Relaxed structures: Fm-3m MgO(100) on Fm-3m MgSe(100)

9 cells of MgO(100) on 5 of MgSe(100), with [01-1] along [01-3]; the film is strained by −2.9% and −2.9% in the plane and +1.9% along its normal. The learned potential PET-MAD placed the film on the substrate, for up to three pairs of terminations. DFT then relaxed up to 6 Å on each side of the interface, with the rest of the substrate held and the rest of the film rigid, and the same atoms of each slab alone.

The interface (116 Mg, 81 O and 35 Se atoms), relaxed in r2SCAN+rVV10:
232
Lattice="3.8544 7.7089 0 -7.7089 3.8544 0 0 0 50.4" pbc="T T F"
Se -1.921 1.92 6.88
Se -5.775 5.774 6.88
Se -1.921 5.774 6.88
Se 1.933 5.774 6.88
Se -1.921 9.629 6.88
Mg -3.849 3.851 7.094
Mg 0.005 3.851 7.094
Mg -3.849 7.705 7.094
Mg 0.005 7.705 7.094
Mg -3.849 11.56 7.094
Mg -1.926 1.928 9.617
Mg -5.781 5.783 9.617
Mg -1.926 5.783 9.617
Mg 1.928 5.783 9.617
Mg -1.926 9.637 9.617
Se -3.856 3.852 9.724
Se -0.002 3.852 9.724
Se -3.856 7.706 9.724
Se -0.002 7.706 9.724
Se 3.853 7.706 9.724
Mg 0 0 12.412
Se -1.927 1.927 12.412
Mg -3.854 3.854 12.412
Mg 0 3.854 12.412
Se -5.782 5.782 12.412
Se -1.927 5.782 12.412
Se 1.927 5.782 12.412
Mg -3.854 7.709 12.412
Mg 0 7.709 12.412
Se -1.927 9.636 12.412
Se 0 0 15.137
Mg -1.927 1.927 15.137
Se -3.854 3.854 15.137
Se 0 3.854 15.137
Mg -5.782 5.782 15.137
Mg -1.927 5.782 15.137
Mg 1.927 5.782 15.137
Se -3.854 7.709 15.137
Se 0 7.709 15.137
Mg -1.927 9.636 15.137
Mg 0 0 17.863
Se -1.927 1.927 17.863
Mg -3.854 3.854 17.863
Mg 0 3.854 17.863
Se -5.782 5.782 17.863
Se -1.927 5.782 17.863
Se 1.927 5.782 17.863
Mg -3.854 7.709 17.863
Mg 0 7.709 17.863
Se -1.927 9.636 17.863
Se -3.873 3.87 20.547
Se -3.845 7.697 20.541
Se 0.008 7.725 20.541
Se 3.835 7.697 20.549
Mg -1.909 1.97 20.638
Se -0.004 3.857 20.649
Mg 1.899 5.744 20.638
Mg -5.827 5.806 20.64
Mg -1.891 5.761 20.636
Mg -1.934 9.639 20.604
Mg -3.85 3.826 23.131
Mg -7.676 3.873 23.135
Mg -3.886 7.747 23.12
Mg -0.034 7.69 23.118
Se -1.983 1.909 23.385
Se -5.768 5.744 23.391
Se -1.956 5.835 23.386
Se 1.962 5.804 23.392
Se -1.937 9.634 23.375
Mg -0.036 3.865 23.833
O -0.073 3.876 25.886
Mg 0.58 1.934 26.441
Mg -2.026 3.217 26.43
Mg 1.868 4.544 26.43
Mg -0.746 5.828 26.419
Mg -2.008 9.661 26.363
O -3.938 2.612 26.471
O -6.524 3.876 26.465
Mg -4.593 4.538 26.537
O -2.652 5.144 26.541
O 1.18 6.452 26.54
Mg 3.114 7.08 26.541
O -1.353 7.738 26.482
Mg 0.572 8.392 26.549
O -3.931 9.004 26.478
O -1.348 1.311 26.552
O -5.22 6.47 26.551
Mg -3.282 7.079 26.553
Mg -1.36 1.315 28.634
O 0.554 1.981 28.62
Mg -3.943 2.6 28.622
O -1.983 3.244 28.62
Mg -6.51 3.874 28.622
O 1.817 4.519 28.62
Mg -2.648 5.157 28.631
O -0.72 5.78 28.62
Mg 1.193 6.446 28.631
Mg -5.226 6.458 28.633
Mg -1.365 7.74 28.622
Mg -3.931 9.018 28.623
O -2.01 9.664 28.641
O -4.587 4.523 28.652
O -3.288 7.092 28.656
O 3.129 7.086 28.653
O 0.559 8.385 28.655
Mg -0.083 3.882 28.766
O -1.365 1.315 30.781
Mg 0.563 1.944 30.793
O -3.936 2.598 30.78
Mg -2.02 3.235 30.793
O -6.51 3.883 30.779
O -0.084 3.881 30.803
Mg -4.582 4.523 30.775
Mg 1.853 4.528 30.792
O -2.651 5.163 30.781
Mg -0.731 5.818 30.792
O 1.198 6.448 30.781
O -5.226 6.454 30.781
Mg -3.294 7.093 30.775
Mg 3.128 7.091 30.775
O -1.367 7.733 30.78
Mg 0.559 8.38 30.775
O -3.94 9.019 30.78
Mg -2.011 9.663 30.768
Mg -1.369 1.312 32.92
O 0.558 1.954 32.92
Mg -3.939 2.596 32.92
O -2.012 3.239 32.92
Mg -6.509 3.881 32.92
Mg -0.085 3.881 32.92
O -4.581 4.524 32.92
O 1.843 4.524 32.92
Mg -2.654 5.166 32.92
O -0.727 5.809 32.92
Mg -5.224 6.451 32.92
Mg 1.2 6.451 32.92
O -3.297 7.093 32.92
O 3.128 7.093 32.92
Mg -1.369 7.736 32.92
O 0.558 8.378 32.92
Mg -3.939 9.021 32.92
O -2.012 9.663 32.92
O -1.369 1.312 35.052
Mg 0.558 1.954 35.052
O -3.939 2.596 35.052
Mg -2.012 3.239 35.052
O -6.509 3.881 35.052
O -0.085 3.881 35.052
Mg -4.581 4.524 35.052
Mg 1.843 4.524 35.052
O -2.654 5.166 35.052
Mg -0.727 5.809 35.052
O -5.224 6.451 35.052
O 1.2 6.451 35.052
Mg -3.297 7.093 35.052
Mg 3.128 7.093 35.052
O -1.369 7.736 35.052
Mg 0.558 8.378 35.052
O -3.939 9.021 35.052
Mg -2.012 9.663 35.052
Mg -1.369 1.312 37.185
O 0.558 1.954 37.185
Mg -3.939 2.596 37.185
O -2.012 3.239 37.185
Mg -6.509 3.881 37.185
Mg -0.085 3.881 37.185
O -4.581 4.524 37.185
O 1.843 4.524 37.185
Mg -2.654 5.166 37.185
O -0.727 5.809 37.185
Mg -5.224 6.451 37.185
Mg 1.2 6.451 37.185
O -3.297 7.093 37.185
O 3.128 7.093 37.185
Mg -1.369 7.736 37.185
O 0.558 8.378 37.185
Mg -3.939 9.021 37.185
O -2.012 9.663 37.185
O -1.37 1.312 39.3
Mg 0.557 1.954 39.321
O -3.94 2.597 39.3
Mg -2.012 3.239 39.321
O -6.51 3.881 39.3
O -0.086 3.881 39.3
Mg -4.582 4.524 39.321
Mg 1.842 4.524 39.321
O -2.655 5.166 39.3
Mg -0.727 5.809 39.321
O -5.225 6.451 39.3
O 1.199 6.451 39.3
Mg -3.297 7.093 39.321
Mg 3.127 7.093 39.321
O -1.37 7.736 39.3
Mg 0.557 8.378 39.321
O -3.94 9.021 39.3
Mg -2.012 9.663 39.321
Mg -1.37 1.312 41.448
O 0.556 1.954 41.429
Mg -3.94 2.597 41.448
O -2.013 3.239 41.429
Mg -6.51 3.882 41.448
Mg -0.086 3.882 41.448
O -4.583 4.524 41.429
O 1.841 4.524 41.429
Mg -2.655 5.166 41.448
O -0.729 5.809 41.429
Mg -5.225 6.451 41.448
Mg 1.199 6.451 41.448
O -3.298 7.094 41.429
O 3.126 7.094 41.429
Mg -1.37 7.736 41.448
O 0.556 8.378 41.429
Mg -3.94 9.021 41.448
O -2.013 9.663 41.429
O -1.37 1.312 43.583
Mg 0.557 1.955 43.574
O -3.94 2.597 43.583
Mg -2.013 3.239 43.574
O -6.509 3.882 43.583
O -0.085 3.882 43.583
Mg -4.582 4.524 43.574
Mg 1.842 4.524 43.574
O -2.655 5.167 43.583
Mg -0.728 5.809 43.574
O -5.225 6.452 43.583
O 1.2 6.452 43.583
Mg -3.297 7.094 43.574
Mg 3.127 7.094 43.574
O -1.37 7.736 43.583
Mg 0.557 8.379 43.574
O -3.94 9.021 43.583
Mg -2.013 9.663 43.574

The strained slab of Fm-3m MgO(100) alone (81 Mg and 81 O atoms), relaxed in r2SCAN+rVV10:
162
Lattice="3.8544 7.7089 0 -7.7089 3.8544 0 0 0 30.24" pbc="T T F"
O -1.377 1.315 6.546
O -3.947 2.599 6.546
O -6.516 3.884 6.546
O -0.092 3.884 6.546
O -2.662 5.169 6.546
O -5.231 6.454 6.546
O 1.193 6.454 6.546
O -1.377 7.739 6.546
O -3.947 9.024 6.546
Mg 0.55 1.957 6.583
Mg -2.019 3.242 6.583
Mg -4.589 4.527 6.583
Mg 1.835 4.527 6.583
Mg -0.734 5.812 6.583
Mg -3.304 7.096 6.583
Mg 3.12 7.096 6.583
Mg 0.55 8.381 6.583
Mg -2.019 9.666 6.583
Mg -1.377 1.315 8.705
O 0.55 1.957 8.711
Mg -3.947 2.599 8.705
O -2.019 3.242 8.711
Mg -6.516 3.884 8.705
Mg -0.092 3.884 8.705
O -4.589 4.527 8.711
O 1.835 4.527 8.711
Mg -2.662 5.169 8.705
O -0.735 5.811 8.711
Mg -5.231 6.454 8.705
Mg 1.193 6.454 8.705
O -3.304 7.096 8.711
O 3.12 7.096 8.711
Mg -1.377 7.739 8.705
O 0.55 8.381 8.711
Mg -3.947 9.024 8.705
O -2.019 9.666 8.711
O -1.377 1.315 10.848
Mg 0.55 1.957 10.848
O -3.946 2.599 10.848
Mg -2.019 3.242 10.848
O -6.516 3.884 10.848
O -0.092 3.884 10.848
Mg -4.589 4.527 10.848
Mg 1.835 4.527 10.848
O -2.662 5.169 10.848
Mg -0.734 5.811 10.848
O -5.231 6.454 10.848
O 1.193 6.454 10.848
Mg -3.304 7.096 10.848
Mg 3.12 7.096 10.848
O -1.377 7.739 10.848
Mg 0.55 8.381 10.848
O -3.946 9.023 10.848
Mg -2.019 9.666 10.848
Mg -1.377 1.314 12.988
O 0.55 1.957 12.988
Mg -3.946 2.599 12.988
O -2.019 3.242 12.988
Mg -6.516 3.884 12.988
Mg -0.092 3.884 12.988
O -4.589 4.527 12.988
O 1.835 4.527 12.988
Mg -2.662 5.169 12.988
O -0.734 5.811 12.988
Mg -5.231 6.454 12.988
Mg 1.193 6.454 12.988
O -3.304 7.096 12.988
O 3.12 7.096 12.988
Mg -1.377 7.739 12.988
O 0.55 8.381 12.988
Mg -3.946 9.023 12.988
O -2.019 9.666 12.988
O -1.377 1.314 15.12
Mg 0.55 1.957 15.12
O -3.946 2.599 15.12
Mg -2.019 3.242 15.12
O -6.516 3.884 15.12
O -0.092 3.884 15.12
Mg -4.589 4.527 15.12
Mg 1.835 4.527 15.12
O -2.662 5.169 15.12
Mg -0.734 5.811 15.12
O -5.231 6.454 15.12
O 1.193 6.454 15.12
Mg -3.304 7.096 15.12
Mg 3.12 7.096 15.12
O -1.377 7.739 15.12
Mg 0.55 8.381 15.12
O -3.946 9.023 15.12
Mg -2.019 9.666 15.12
Mg -1.377 1.314 17.253
O 0.55 1.957 17.253
Mg -3.946 2.599 17.253
O -2.019 3.242 17.253
Mg -6.516 3.884 17.253
Mg -0.092 3.884 17.253
O -4.589 4.527 17.253
O 1.835 4.527 17.253
Mg -2.662 5.169 17.253
O -0.734 5.811 17.253
Mg -5.231 6.454 17.253
Mg 1.193 6.454 17.253
O -3.304 7.096 17.253
O 3.12 7.096 17.253
Mg -1.377 7.739 17.253
O 0.55 8.381 17.253
Mg -3.946 9.023 17.253
O -2.019 9.666 17.253
O -1.378 1.315 19.368
Mg 0.55 1.957 19.389
O -3.947 2.599 19.368
Mg -2.02 3.242 19.389
O -6.517 3.884 19.368
O -0.093 3.884 19.368
Mg -4.589 4.526 19.389
Mg 1.835 4.526 19.389
O -2.663 5.169 19.368
Mg -0.735 5.811 19.389
O -5.232 6.454 19.368
O 1.192 6.454 19.368
Mg -3.305 7.096 19.389
Mg 3.119 7.096 19.389
O -1.378 7.739 19.368
Mg 0.55 8.381 19.389
O -3.947 9.023 19.368
Mg -2.02 9.666 19.389
Mg -1.378 1.315 21.516
O 0.549 1.957 21.497
Mg -3.948 2.599 21.516
O -2.021 3.242 21.497
Mg -6.517 3.884 21.516
Mg -0.093 3.884 21.516
O -4.59 4.527 21.497
O 1.834 4.527 21.497
Mg -2.663 5.169 21.516
O -0.736 5.811 21.497
Mg -5.232 6.454 21.516
Mg 1.192 6.454 21.516
O -3.306 7.096 21.497
O 3.118 7.096 21.497
Mg -1.378 7.739 21.516
O 0.549 8.381 21.497
Mg -3.948 9.024 21.516
O -2.021 9.666 21.497
Mg 0.55 1.957 23.642
Mg -2.02 3.242 23.642
Mg -4.59 4.527 23.642
Mg 1.835 4.527 23.642
Mg -0.735 5.812 23.642
Mg -3.305 7.097 23.642
Mg 3.119 7.097 23.642
Mg 0.55 8.381 23.642
Mg -2.02 9.666 23.642
O -1.378 1.315 23.651
O -3.947 2.6 23.651
O -6.517 3.885 23.651
O -0.093 3.885 23.651
O -2.663 5.169 23.651
O -5.232 6.454 23.651
O 1.192 6.454 23.651
O -1.378 7.739 23.651
O -3.947 9.024 23.651
